Relaxed structures from a DFT study of these cases:
- tricarbonyl(trimethylenemethane)ruthenium adsorbed on a full inhibitor layer of butanethiol (bound by BuSH → C4H9S* + ½ H2; 6.1 per nm²) on bare Cu(111)
- the reaction Ru(tmm)(CO)3 → Ru(tmm)(CO)2* + CO* (Ru(tmm)(CO)3 = tricarbonyl(trimethylenemethane)ruthenium) at a full inhibitor layer of butanethiol (bound by BuSH → C4H9S* + ½ H2; 6.1 per nm²) on bare Cu(111)
- the reaction Ru(tmm)(CO)3 → Ru(CO)3* + tmm* (Ru(tmm)(CO)3 = tricarbonyl(trimethylenemethane)ruthenium) at a full inhibitor layer of butanethiol (bound by BuSH → C4H9S* + ½ H2; 6.1 per nm²) on bare Cu(111)
- the reaction [C4H9S]* + Ru(tmm)(CO)3 → [C4H9S]Ru(tmm)(CO)2* + CO (Ru(tmm)(CO)3 = tricarbonyl(trimethylenemethane)ruthenium) at a full inhibitor layer of butanethiol (bound by BuSH → C4H9S* + ½ H2; 6.1 per nm²) on bare Cu(111)
- tricarbonyl(trimethylenemethane)ruthenium adsorbed on a full inhibitor layer of butanethiol (bound by BuSH → C4H9S* + ½ H2; 6.1 per nm²), less one molecule per cell, on bare Cu(111)
- the reaction Ru(tmm)(CO)3 → Ru(tmm)(CO)2* + CO* (Ru(tmm)(CO)3 = tricarbonyl(trimethylenemethane)ruthenium) at a full inhibitor layer of butanethiol (bound by BuSH → C4H9S* + ½ H2; 6.1 per nm²), less one molecule per cell, on bare Cu(111)
- the reaction [C4H9S]* + Ru(tmm)(CO)3 → [C4H9S]Ru(tmm)(CO)2* + CO (Ru(tmm)(CO)3 = tricarbonyl(trimethylenemethane)ruthenium) at a full inhibitor layer of butanethiol (bound by BuSH → C4H9S* + ½ H2; 6.1 per nm²), less one molecule per cell, on bare Cu(111)

They can include metastable forms and reference structures, such as a clean host or a free molecule. Learned potentials proposed many of the starting structures, and made any amorphous part.

A slab (C43Cu108H87O3RuS9), relaxed in r2SCAN+rVV10 with the first 54 atoms held:
251
Lattice="13.0813 0 0 -6.5407 11.3288 0 0 0 32.5" pbc="T T F"
Cu 2.907 0 6
Cu 7.267 0 6
Cu 11.628 0 6
Cu 0.727 1.259 6
Cu 5.087 1.259 6
Cu 9.448 1.259 6
Cu -1.454 2.518 6
Cu 2.907 2.518 6
Cu 7.267 2.518 6
Cu 0.727 3.776 6
Cu 5.087 3.776 6
Cu 9.448 3.776 6
Cu -1.454 5.035 6
Cu 2.907 5.035 6
Cu 7.267 5.035 6
Cu -3.634 6.294 6
Cu 0.727 6.294 6
Cu 5.087 6.294 6
Cu -1.454 7.553 6
Cu 2.907 7.553 6
Cu 7.267 7.553 6
Cu -3.634 8.811 6
Cu 0.727 8.811 6
Cu 5.087 8.811 6
Cu -5.814 10.07 6
Cu -1.453 10.07 6
Cu 2.907 10.07 6
Cu 1.454 0 8.056
Cu 5.814 0 8.056
Cu 10.174 0 8.056
Cu -0.727 1.259 8.056
Cu 3.634 1.259 8.056
Cu 7.994 1.259 8.056
Cu 1.454 2.518 8.056
Cu 5.814 2.518 8.056
Cu 10.174 2.518 8.056
Cu -0.727 3.776 8.056
Cu 3.634 3.776 8.056
Cu 7.994 3.776 8.056
Cu -2.907 5.035 8.056
Cu 1.454 5.035 8.056
Cu 5.814 5.035 8.056
Cu -0.727 6.294 8.056
Cu 3.634 6.294 8.056
Cu 7.994 6.294 8.056
Cu -2.907 7.553 8.056
Cu 1.454 7.553 8.056
Cu 5.814 7.553 8.056
Cu -5.087 8.811 8.056
Cu -0.727 8.811 8.056
Cu 3.634 8.811 8.056
Cu -2.907 10.07 8.056
Cu 1.454 10.07 8.056
Cu 5.814 10.07 8.056
Cu 2.166 1.25 10.132
Cu 6.527 1.25 10.133
Cu 10.887 1.25 10.133
Cu -0.004 2.516 10.092
Cu 4.356 2.517 10.092
Cu 8.717 2.517 10.093
Cu 2.179 3.757 10.093
Cu 6.539 3.757 10.094
Cu 10.9 3.757 10.094
Cu -0.014 5.027 10.132
Cu 4.346 5.027 10.132
Cu 8.707 5.027 10.132
Cu -2.184 6.293 10.092
Cu 2.176 6.293 10.091
Cu 6.537 6.293 10.092
Cu -0.002 7.534 10.094
Cu 4.359 7.534 10.095
Cu 8.719 7.534 10.095
Cu -2.195 8.803 10.133
Cu 2.165 8.803 10.133
Cu 6.526 8.803 10.133
Cu -4.365 10.069 10.092
Cu -0.004 10.069 10.093
Cu 4.356 10.069 10.093
Cu -2.182 11.31 10.094
Cu 2.179 11.31 10.095
Cu 6.539 11.31 10.095
Cu 0.733 1.254 12.146
Cu 5.093 1.255 12.144
Cu 9.454 1.255 12.146
Cu -1.445 2.56 12.149
Cu 2.915 2.561 12.147
Cu 7.276 2.56 12.149
Cu 0.735 3.723 12.14
Cu 5.095 3.725 12.142
Cu 9.456 3.724 12.142
Cu -1.447 5.031 12.145
Cu 2.913 5.031 12.143
Cu 7.276 5.031 12.143
Cu -3.625 6.336 12.149
Cu 0.735 6.338 12.146
Cu 5.095 6.336 12.148
Cu -1.446 7.501 12.142
Cu 2.914 7.501 12.142
Cu 7.275 7.5 12.143
Cu -3.628 8.807 12.147
Cu 0.732 8.808 12.147
Cu 5.092 8.807 12.148
Cu -5.806 10.112 12.149
Cu -1.446 10.113 12.149
Cu 2.914 10.113 12.148
Cu -3.626 11.276 12.141
Cu 0.734 11.277 12.143
Cu 5.095 11.277 12.143
S 3.573 1.256 13.912
S 7.937 1.256 13.916
S 12.296 1.256 13.916
S 1.389 5.031 13.911
S 5.764 5.033 13.912
S 10.119 5.033 13.916
S -0.788 8.809 13.916
S 3.569 8.809 13.916
S 7.934 8.809 13.916
H 0.999 2.177 15.243
H 5.357 2.183 15.233
H 9.719 2.178 15.245
H 3.199 4.174 15.247
H 3.187 5.944 15.225
H -1.178 5.961 15.238
H 7.547 5.953 15.241
H -3.369 9.733 15.247
H 0.998 9.723 15.247
H 5.352 9.726 15.247
H 1.018 0.407 15.267
H 5.379 0.413 15.263
H 9.739 0.408 15.268
H -1.158 4.191 15.269
H 7.563 4.183 15.266
C 2.56 5.056 15.343
H -3.346 7.963 15.271
H 1.004 7.952 15.276
H 5.368 7.956 15.269
C 0.375 1.287 15.358
C 4.735 1.292 15.352
C 9.096 1.287 15.359
C -1.801 5.07 15.357
C 6.922 5.064 15.356
C -3.991 8.841 15.361
C 0.367 8.837 15.362
C 4.727 8.837 15.36
C 3.948 1.305 16.649
C 1.781 5.067 16.644
C 6.131 5.074 16.649
H 3.296 0.424 16.687
H 7.652 0.415 16.687
H 12.013 0.418 16.688
C -0.411 1.295 16.655
C 8.307 1.294 16.655
H -1.075 2.168 16.673
H 3.28 2.174 16.66
H 7.642 2.165 16.671
H 1.121 4.192 16.68
H 5.467 4.201 16.675
H 9.837 4.206 16.691
C -2.586 5.083 16.655
H 1.12 5.942 16.664
H -3.249 5.956 16.671
H 5.472 5.95 16.666
H -1.091 7.985 16.686
H 3.277 7.97 16.685
H 7.646 7.968 16.687
C -4.781 8.848 16.656
C 3.937 8.845 16.655
C -0.425 8.855 16.656
H -5.448 9.718 16.671
H -1.08 9.735 16.668
H 3.277 9.72 16.673
H 1.144 2.185 17.85
H 5.503 2.208 17.832
H 3.343 4.203 17.847
H 3.35 5.949 17.824
H -1.023 5.969 17.844
H 1.154 0.439 17.861
H 9.87 0.441 17.865
H 5.512 0.462 17.865
C 0.488 1.309 17.888
C 4.846 1.332 17.882
C 9.203 1.31 17.891
H 9.858 2.187 17.853
H -1.029 4.223 17.868
H 7.682 4.203 17.861
C -1.687 5.098 17.888
C 2.685 5.079 17.872
C 7.019 5.075 17.889
H 7.679 5.95 17.863
H -3.216 7.999 17.865
H 1.117 7.979 17.878
H 5.496 7.98 17.864
C -3.887 8.865 17.892
C 0.467 8.862 17.893
C 4.832 8.852 17.891
H -3.235 9.746 17.857
H 1.139 9.726 17.851
H 5.492 9.727 17.856
C -0.3 1.313 19.192
C 8.411 1.313 19.192
C 4.057 1.352 19.184
H 3.402 2.227 19.233
H 5.574 4.191 19.246
C -2.479 5.122 19.189
C 1.901 5.103 19.176
C 6.219 5.072 19.185
H -3.115 6.01 19.246
H 1.255 5.983 19.231
C -4.68 8.863 19.192
C -0.329 8.896 19.191
C 4.04 8.855 19.192
H -0.968 9.782 19.239
H 7.773 0.428 19.268
H 12.143 0.428 19.27
H 3.424 0.464 19.277
H -0.951 2.19 19.256
H 7.759 2.19 19.255
H 1.256 4.223 19.268
H 9.947 4.25 19.271
H 5.572 5.952 19.25
H -0.979 8.019 19.28
H 3.398 7.973 19.266
H 7.776 7.969 19.274
H -5.339 9.733 19.254
H 3.393 9.735 19.257
H 2.562 5.124 20.044
H 0.364 1.325 20.059
H 9.072 1.325 20.061
H 4.718 1.377 20.052
H -1.816 5.125 20.058
H 6.873 5.073 20.058
H -4.017 8.886 20.06
H 0.33 8.912 20.063
H 4.702 8.861 20.062
O 0.2 6.346 21.745
O -2.156 10.371 21.746
O 8.621 6.307 21.761
C -0.693 6.855 22.248
C -2.149 9.341 22.244
C -3.571 6.833 22.252
Ru -2.136 7.68 23.193
C -3.343 8.374 24.95
C -0.931 8.394 24.942
C -2.12 6.295 24.955
H -0.912 9.471 25.05
H -3.034 5.726 25.074
H -1.196 5.741 25.068
H -4.285 7.852 25.068
H 0.02 7.887 25.054
H -3.379 9.451 25.058
C -2.131 7.689 25.272

A slab (C39Cu108H78O3RuS8), relaxed in r2SCAN+rVV10 with the first 54 atoms held:
237
Lattice="13.0813 0 0 -6.5407 11.3288 0 0 0 30" pbc="T T F"
Cu 2.907 0 6
Cu 7.267 0 6
Cu 11.628 0 6
Cu 0.727 1.259 6
Cu 5.087 1.259 6
Cu 9.448 1.259 6
Cu -1.454 2.518 6
Cu 2.907 2.518 6
Cu 7.267 2.518 6
Cu 0.727 3.776 6
Cu 5.087 3.776 6
Cu 9.448 3.776 6
Cu -1.454 5.035 6
Cu 2.907 5.035 6
Cu 7.267 5.035 6
Cu -3.634 6.294 6
Cu 0.727 6.294 6
Cu 5.087 6.294 6
Cu -1.454 7.553 6
Cu 2.907 7.553 6
Cu 7.267 7.553 6
Cu -3.634 8.811 6
Cu 0.727 8.811 6
Cu 5.087 8.811 6
Cu -5.814 10.07 6
Cu -1.453 10.07 6
Cu 2.907 10.07 6
Cu 1.454 0 8.056
Cu 5.814 0 8.056
Cu 10.174 0 8.056
Cu -0.727 1.259 8.056
Cu 3.634 1.259 8.056
Cu 7.994 1.259 8.056
Cu 1.454 2.518 8.056
Cu 5.814 2.518 8.056
Cu 10.174 2.518 8.056
Cu -0.727 3.776 8.056
Cu 3.634 3.776 8.056
Cu 7.994 3.776 8.056
Cu -2.907 5.035 8.056
Cu 1.454 5.035 8.056
Cu 5.814 5.035 8.056
Cu -0.727 6.294 8.056
Cu 3.634 6.294 8.056
Cu 7.994 6.294 8.056
Cu -2.907 7.553 8.056
Cu 1.454 7.553 8.056
Cu 5.814 7.553 8.056
Cu -5.087 8.811 8.056
Cu -0.727 8.811 8.056
Cu 3.634 8.811 8.056
Cu -2.907 10.07 8.056
Cu 1.454 10.07 8.056
Cu 5.814 10.07 8.056
Cu 2.171 1.249 10.138
Cu 6.529 1.247 10.133
Cu 10.885 1.245 10.14
Cu -0.009 2.503 10.073
Cu 4.359 2.525 10.117
Cu 8.719 2.526 10.11
Cu 2.186 3.749 10.093
Cu 6.524 3.746 10.106
Cu 10.89 3.745 10.098
Cu -0.029 5.026 10.072
Cu 4.357 5.026 10.102
Cu 8.721 5.026 10.106
Cu -2.193 6.306 10.095
Cu 2.186 6.302 10.091
Cu 6.522 6.304 10.105
Cu -0.009 7.546 10.075
Cu 4.359 7.525 10.118
Cu 8.719 7.525 10.111
Cu -2.195 8.808 10.139
Cu 2.171 8.804 10.139
Cu 6.53 8.806 10.133
Cu -4.36 10.063 10.093
Cu 0.001 10.064 10.1
Cu 4.363 10.066 10.095
Cu -2.177 11.317 10.095
Cu 2.182 11.317 10.095
Cu 6.543 11.314 10.101
Cu 5.089 1.281 12.149
Cu -1.435 2.568 12.149
Cu 0.724 3.802 12.081
Cu -1.439 5.028 12.084
Cu 2.862 5.028 12.098
Cu 7.278 5.027 12.062
Cu 0.726 6.252 12.081
Cu -1.434 7.488 12.147
Cu 5.089 8.775 12.147
Cu -5.807 10.119 12.141
Cu -1.446 10.12 12.148
Cu 2.91 10.117 12.136
Cu -3.631 11.268 12.131
Cu 0.734 11.262 12.135
Cu 5.093 11.263 12.148
Cu 0.724 1.288 12.154
Cu 9.451 1.273 12.157
Cu 2.872 2.601 12.189
Cu 7.27 2.584 12.16
Cu 5.087 3.782 12.208
Cu 9.474 3.766 12.198
Cu -3.607 6.293 12.2
Cu 5.087 6.273 12.21
Cu 2.872 7.454 12.187
Cu 7.268 7.47 12.156
Cu -3.629 8.786 12.156
Cu 0.724 8.767 12.157
S 3.559 1.248 13.888
S 12.266 1.244 13.916
S 7.893 1.254 13.901
S -0.822 8.811 13.919
S 3.56 8.804 13.886
S 7.907 8.791 13.899
S 5.005 5.028 14.119
S 9.958 5.029 14.072
H -0.929 4.139 14.589
H -0.924 5.913 14.579
H 7.181 4.129 14.69
H 7.195 5.9 14.674
C -1.475 5.029 14.916
C 6.628 5.022 14.999
H 1.007 0.423 15.261
H 9.746 0.546 15.264
H 5.384 0.565 15.292
H 0.924 2.188 15.292
H 5.18 2.331 15.278
H 9.543 2.309 15.289
H 5.201 7.75 15.278
H -3.528 7.759 15.306
H 0.922 7.88 15.3
H -3.334 9.523 15.263
H 5.38 9.518 15.282
H 1.002 9.645 15.252
C 0.33 1.274 15.371
C 4.656 1.376 15.372
C 9.016 1.353 15.368
C -4.06 8.713 15.373
C 4.663 8.697 15.367
C 0.327 8.794 15.372
C -1.608 5.04 16.426
C 6.446 5.038 16.504
H 3.242 0.365 16.623
C 3.833 1.289 16.642
C 3.841 8.781 16.638
H 3.239 9.698 16.615
H -5.411 9.787 16.65
H 7.668 0.29 16.657
H 12.024 0.284 16.67
C -0.471 1.211 16.659
C 8.215 1.241 16.651
H 7.452 2.028 16.68
H 11.882 2.03 16.677
H 3.115 2.115 16.671
H 0.338 4.173 16.72
H -2.178 5.92 16.748
H 0.333 5.919 16.71
H 3.132 7.946 16.67
H 7.454 8.048 16.688
H -1.199 8.051 16.69
C -4.865 8.836 16.653
C -0.471 8.869 16.661
H -1.056 9.797 16.666
H -2.177 4.164 16.761
H 5.856 4.168 16.817
H 5.861 5.919 16.797
H 8.368 4.166 16.911
H 8.374 5.907 16.888
C -0.225 5.046 17.069
C 7.791 5.043 17.223
H 1.178 0.501 17.844
H 5.461 0.528 17.829
H 9.885 0.572 17.83
H -3.194 9.513 17.828
H 1.18 9.592 17.837
H 5.463 9.562 17.819
C 0.408 1.276 17.904
C 4.691 1.305 17.905
C 9.097 1.331 17.892
H 0.947 2.231 17.919
H 9.613 2.299 17.9
H -3.473 7.787 17.916
H 0.953 7.862 17.924
C -3.985 8.757 17.897
C 0.412 8.815 17.904
C 4.699 8.78 17.901
H 5.232 2.256 17.971
H 5.248 7.833 17.973
O 3.427 5.046 18.078
C -0.275 5.055 18.588
C 7.64 5.064 18.736
H -0.792 4.171 18.973
H 0.732 5.066 19.01
H -0.806 5.936 18.961
H 3.298 0.156 19.107
H 7.086 4.188 19.085
H 7.088 5.95 19.06
H 3.303 9.929 19.099
H 12.193 0.14 19.225
H 7.812 0.185 19.214
C -0.386 1.11 19.193
C 3.867 1.088 19.168
C 8.309 1.158 19.183
C 3.644 5.047 19.201
H 8.608 5.07 19.244
C -4.773 8.948 19.185
C -0.378 8.989 19.195
C 3.875 9 19.163
H -5.269 9.923 19.203
H -0.884 9.958 19.22
H 3.151 1.901 19.316
H 7.533 1.921 19.274
H 11.923 1.878 19.284
H -1.148 8.219 19.294
H 3.161 8.185 19.316
H 7.531 8.188 19.287
H 4.509 9.061 20.049
H 4.501 1.033 20.055
H 0.261 1.178 20.071
H 8.953 1.232 20.062
H -4.129 8.885 20.065
H 0.272 8.93 20.071
H 1.323 3.815 20.814
H 1.332 6.301 20.812
Ru 3.893 5.048 21.105
C 5.179 3.642 21.23
C 5.187 6.448 21.227
O 5.952 2.808 21.367
O 5.963 7.279 21.363
C 2.063 3.847 21.604
C 2.072 6.265 21.602
H 2.285 2.903 22.087
H 2.301 7.207 22.084
C 2.227 5.056 22.35
C 3.323 5.053 23.269
H 3.565 4.133 23.787
H 3.572 5.971 23.785

A slab (C39Cu108H78O3RuS8), relaxed in r2SCAN+rVV10 with the first 54 atoms held:
237
Lattice="13.0813 0 0 -6.5407 11.3288 0 0 0 30" pbc="T T F"
Cu 2.907 0 6
Cu 7.267 0 6
Cu 11.628 0 6
Cu 0.727 1.259 6
Cu 5.087 1.259 6
Cu 9.448 1.259 6
Cu -1.454 2.518 6
Cu 2.907 2.518 6
Cu 7.267 2.518 6
Cu 0.727 3.776 6
Cu 5.087 3.776 6
Cu 9.448 3.776 6
Cu -1.454 5.035 6
Cu 2.907 5.035 6
Cu 7.267 5.035 6
Cu -3.634 6.294 6
Cu 0.727 6.294 6
Cu 5.087 6.294 6
Cu -1.454 7.553 6
Cu 2.907 7.553 6
Cu 7.267 7.553 6
Cu -3.634 8.811 6
Cu 0.727 8.811 6
Cu 5.087 8.811 6
Cu -5.814 10.07 6
Cu -1.453 10.07 6
Cu 2.907 10.07 6
Cu 1.454 0 8.056
Cu 5.814 0 8.056
Cu 10.174 0 8.056
Cu -0.727 1.259 8.056
Cu 3.634 1.259 8.056
Cu 7.994 1.259 8.056
Cu 1.454 2.518 8.056
Cu 5.814 2.518 8.056
Cu 10.174 2.518 8.056
Cu -0.727 3.776 8.056
Cu 3.634 3.776 8.056
Cu 7.994 3.776 8.056
Cu -2.907 5.035 8.056
Cu 1.454 5.035 8.056
Cu 5.814 5.035 8.056
Cu -0.727 6.294 8.056
Cu 3.634 6.294 8.056
Cu 7.994 6.294 8.056
Cu -2.907 7.553 8.056
Cu 1.454 7.553 8.056
Cu 5.814 7.553 8.056
Cu -5.087 8.811 8.056
Cu -0.727 8.811 8.056
Cu 3.634 8.811 8.056
Cu -2.907 10.07 8.056
Cu 1.454 10.07 8.056
Cu 5.814 10.07 8.056
Cu 2.162 11.318 10.045
Cu 2.161 1.238 10.094
Cu 10.892 1.232 10.131
Cu 6.543 1.267 10.147
Cu -0.014 2.508 10.091
Cu 4.352 2.478 10.068
Cu 8.697 2.517 10.101
Cu 2.182 3.77 10.1
Cu 6.56 3.757 10.091
Cu 10.894 3.753 10.095
Cu 0.007 5.011 10.114
Cu 4.36 5.031 10.072
Cu 8.723 5.046 10.107
Cu -2.191 6.28 10.099
Cu 2.196 6.304 10.118
Cu 6.522 6.303 10.107
Cu 0.003 7.532 10.1
Cu 8.722 7.512 10.124
Cu 4.347 7.551 10.145
Cu -2.186 8.811 10.125
Cu 2.156 8.784 10.094
Cu 6.537 8.816 10.11
Cu -0.016 10.048 10.137
Cu -4.378 10.055 10.131
Cu 4.375 10.064 10.088
Cu -2.175 11.277 10.129
Cu 6.543 11.317 10.135
Cu 5.051 3.741 12.004
Cu 2.894 10.081 12.02
Cu 2.845 0.005 12.135
Cu 5.096 1.232 12.13
Cu 9.416 1.259 12.103
Cu 2.903 2.479 12.083
Cu 11.568 2.507 12.136
Cu 9.388 3.755 12.093
Cu -1.362 5.043 12.119
Cu 2.913 5.068 12.139
Cu 7.266 5.108 12.094
Cu 0.767 6.278 12.131
Cu -1.466 7.507 12.082
Cu 7.199 7.574 12.132
Cu -3.632 8.807 12.128
Cu 0.725 11.285 12.106
Cu 11.572 0.029 12.195
Cu 0.701 1.266 12.166
Cu 0.757 3.777 12.153
Cu 5.053 6.295 12.196
Cu 0.751 8.796 12.209
Cu 5.058 8.781 12.161
Cu -5.798 10.091 12.225
Cu -3.58 6.25 12.308
Cu 2.892 7.552 12.295
Cu 7.236 2.574 12.355
Cu -1.447 10.041 12.359
C 2.694 8.853 13.631
S 8.132 1.052 13.935
S 6.441 4.144 13.889
S -2.631 4.694 13.905
S -4.5 7.797 13.919
S 5.746 10.117 13.944
S 4.213 0.291 13.964
S 0.086 2.505 13.969
C 3.235 4.313 13.951
S -0.6 8.541 13.989
O 3.281 3.153 14.19
Ru 3.082 6.069 14.621
O 2.713 9.499 14.611
H 0.341 6.549 14.941
C 4.873 6.599 14.858
H 0.591 4.729 15.092
H 10.09 0.442 15.169
H 9.834 2.196 15.192
H -4.525 9.852 15.178
H 1.037 0.774 15.343
C 9.347 1.223 15.318
C 0.959 5.729 15.282
H -1.455 6.199 15.323
O 5.867 6.952 15.331
C 0.979 1.856 15.45
H 1.995 2.234 15.399
H 4.576 2.176 15.411
H 8.212 3.633 15.414
C 7.397 4.356 15.447
H 7.816 5.364 15.388
C -2.397 5.673 15.445
C -4.124 8.86 15.391
H -3.034 8.942 15.399
H 5.899 1.017 15.501
C 4.81 1.12 15.513
H -3.192 6.415 15.454
C -0.18 9.446 15.537
H 0.877 9.693 15.469
H -0.733 10.374 15.487
H 12.085 0.261 15.821
C 5.771 10.528 15.769
H 1.891 8.137 16.097
H 6.808 10.381 16.07
C 1.897 5.971 16.325
H 2.639 3.92 16.417
C 2.467 7.277 16.384
H 4.91 8.676 16.428
H -1.785 3.931 16.54
H 5.627 4.825 16.55
C 2.879 4.965 16.558
H 7.327 8.213 16.64
H 3.828 10.038 16.581
H 8.223 0.078 16.739
H 3.09 0.573 16.676
C 8.63 1.09 16.65
H 7.771 1.768 16.673
H -0.759 1.989 16.73
C 0.295 2.288 16.737
H 6.139 3.165 16.717
C 6.507 4.192 16.665
C -2.41 4.814 16.691
H -0.128 7.643 16.723
C -4.665 8.256 16.679
C 4.869 9.73 16.691
C 4.179 0.526 16.759
H 0.299 3.381 16.805
H 8.746 7.215 16.758
C -0.503 8.664 16.794
H -2.116 10.794 16.842
H 9.657 4.453 16.87
H -1.586 8.574 16.908
H 3.266 7.451 17.093
H 3.67 5.177 17.268
H 10.421 0.757 17.783
C 9.531 1.387 17.843
H 9.886 2.419 17.781
H -0.836 5.738 17.822
H 1.028 0.62 17.876
H 7.686 5.538 17.857
C -1.918 5.592 17.911
H -2.354 6.597 17.901
C -4.222 8.997 17.938
H -3.138 9.136 17.93
H 1.188 9.376 17.905
H -4.641 10.009 17.94
C 4.636 1.251 18.023
H 5.732 1.297 18.034
C 0.982 1.71 17.969
H 2.017 2.062 17.995
H 4.296 2.293 17.984
C 7.218 4.553 17.966
C 0.1 9.321 18.033
H 8.031 3.844 18.148
C 5.312 9.899 18.145
H -0.245 10.357 18.112
H 6.351 9.581 18.239
H 5.304 10.957 18.423
H 4.53 8.034 18.929
H 5.476 5.296 19.022
H 3.394 9.379 19.026
C 4.449 9.108 19.119
C 8.828 1.16 19.175
C 6.28 4.569 19.166
C -2.252 4.911 19.23
H 7.398 8.03 19.234
C -4.614 8.258 19.212
H 8.49 0.125 19.27
H 3.059 0.533 19.337
C 4.148 0.592 19.308
H -0.753 1.755 19.271
H 7.947 1.801 19.269
C 0.29 2.082 19.271
H 5.818 3.591 19.322
H -1.87 3.889 19.255
H -4.08 7.307 19.288
H 0.195 7.547 19.27
C -0.218 8.558 19.312
H 0.296 3.163 19.423
H 9.748 4.86 19.382
H -2.009 10.902 19.397
H -1.298 8.465 19.461
H 9.486 1.377 20.019
H 0.783 1.623 20.131
H 6.81 4.838 20.082
H -1.821 5.449 20.078
H -4.379 8.845 20.103
H 4.478 1.149 20.188
H 0.198 9.056 20.19
H 4.75 9.283 20.154
